Relaxed structures: Cmc21 Cs2Se3(010) on P-4m2 AlInAs2(001) [zincblende (100)]

1 cell of Cs2Se3(010) on 4 of AlInAs2(001), with [001] along [010]; the film is strained by +4.1% and +1.4% in the plane and −2.1% along its normal. The learned potential PET-MAD placed the film on the substrate, for up to three pairs of terminations. DFT then relaxed up to 6 Å on each side of the interface, with the rest of the substrate held and the rest of the film rigid, and the same atoms of each slab alone.

The interface (16 Al, 32 As, 16 Cs, 16 In and 24 Se atoms), relaxed in r2SCAN+rVV10:
104
Lattice="0 8.2796 0 -8.2796 0 0 0 0 57.6" pbc="T T F"
In -0.003 0.006 6.657
In -4.143 4.146 6.657
As -4.138 1.679 6.856
As 0 2.473 6.856
As -8.277 5.818 6.856
As -4.14 6.612 6.856
Al -6.209 2.067 8.284
Al -2.072 2.068 8.285
Al -6.212 6.207 8.285
Al -2.069 6.206 8.284
As -6.192 4.136 9.657
As -2.086 4.137 9.659
As -6.225 8.277 9.659
As -2.053 8.275 9.657
In -4.14 0 11.255
In 0 0 11.255
In -4.14 4.14 11.255
In 0 4.14 11.255
As -4.14 2.07 12.856
As 0 2.07 12.856
As -4.14 6.21 12.856
As 0 6.21 12.856
Al -6.21 2.07 14.204
Al -2.07 2.07 14.204
Al -6.21 6.21 14.204
Al -2.07 6.21 14.204
As -6.21 0 15.552
As -2.07 0 15.552
As -6.21 4.14 15.552
As -2.07 4.14 15.552
In -4.14 0 17.153
In 0 0 17.153
In -4.14 4.14 17.153
In 0 4.14 17.153
As -4.14 2.07 18.754
As 0 2.07 18.754
As -4.14 6.21 18.754
As 0 6.21 18.754
Al -6.21 2.07 20.102
Al -2.07 2.07 20.102
Al -6.21 6.21 20.102
Al -2.07 6.21 20.102
As -6.21 0 21.451
As -2.07 0 21.451
As -6.21 4.14 21.451
As -2.07 4.14 21.451
In -4.14 0 23.052
In 0 0 23.052
In -4.14 4.14 23.052
In 0 4.14 23.052
As -4.168 6.213 24.627
As -0.036 6.197 24.628
As -4.134 2.069 24.671
As -0.007 2.081 24.668
Al -6.213 2.081 26.032
Al -2.107 6.137 25.986
Al -6.249 6.263 25.969
Al -2.07 2.081 26.058
As -5.858 4.218 27.345
As -1.792 8.194 27.326
As -6.56 0.005 27.475
As -2.369 4.152 27.568
In -8.206 4.671 28.221
In -4.158 7.762 28.161
Cs -0.601 0.895 30.274
Cs -4.865 2.854 30.331
Se -3.972 6.571 30.634
Se -7.766 5.596 30.928
Se -6.093 7.24 31.438
Se -1.112 3.423 32.662
Se -7.479 2.139 33.275
Se -3.013 2.1 33.27
Cs -1.226 7.203 33.801
Cs -5.335 4.927 34.151
Cs -5.308 0.815 35.804
Cs -1.168 3.146 36.111
Se -7.56 6.279 36.881
Se -3.058 6.278 36.879
Se -1.169 7.639 37.407
Se -5.309 3.498 38.219
Se -7.197 2.139 38.746
Se -3.42 2.141 38.746
Cs -5.308 7.286 39.516
Cs -1.169 4.955 39.822
Cs -1.169 0.815 41.428
Cs -5.308 3.146 41.735
Se -7.198 6.278 42.504
Se -3.42 6.279 42.506
Se -5.309 7.639 43.032
Se -1.17 3.498 43.844
Se -7.56 2.141 44.37
Se -3.057 2.139 44.371
Cs -1.168 7.286 45.14
Cs -5.308 4.955 45.446
Cs -5.311 0.856 47.038
Cs -1.164 3.116 47.326
Se -7.549 6.288 48.198
Se -3.084 6.286 48.2
Se -1.176 7.637 48.711
Se -5.303 3.512 49.532
Se -7.195 2.147 49.992
Se -3.417 2.129 49.982
Cs -5.314 7.487 50.787
Cs -1.173 4.741 50.926

The strained slab of Cmc21 Cs2Se3(010) alone (16 Cs and 24 Se atoms), relaxed in r2SCAN+rVV10:
40
Lattice="0 8.2796 0 -8.2796 0 0 0 0 33.6" pbc="T T F"
Cs -1.171 0.616 6.56
Cs -5.326 3.329 6.677
Se -7.202 6.261 7.448
Se -3.433 6.258 7.43
Se -5.315 7.64 7.903
Se -1.183 3.505 8.747
Se -7.567 2.143 9.261
Se -3.078 2.14 9.252
Cs -1.188 7.253 10.09
Cs -5.316 5 10.38
Cs -5.322 0.811 11.975
Cs -1.182 3.142 12.281
Se -3.072 6.275 13.05
Se -7.574 6.276 13.052
Se -1.183 7.636 13.578
Se -5.323 3.494 14.39
Se -7.211 2.135 14.917
Se -3.434 2.137 14.916
Cs -5.322 7.282 15.686
Cs -1.182 4.951 15.992
Cs -1.183 0.811 17.599
Cs -5.322 3.142 17.906
Se -7.212 6.275 18.674
Se -3.434 6.276 18.676
Se -5.323 7.636 19.202
Se -1.183 3.494 20.014
Se -7.574 2.137 20.54
Se -3.071 2.135 20.541
Cs -1.182 7.282 21.31
Cs -5.322 4.951 21.617
Cs -5.325 0.853 23.208
Cs -1.178 3.113 23.496
Se -7.563 6.285 24.368
Se -3.098 6.283 24.371
Se -1.19 7.633 24.881
Se -5.317 3.509 25.702
Se -7.209 2.143 26.163
Se -3.43 2.126 26.152
Cs -5.328 7.483 26.957
Cs -1.187 4.737 27.096
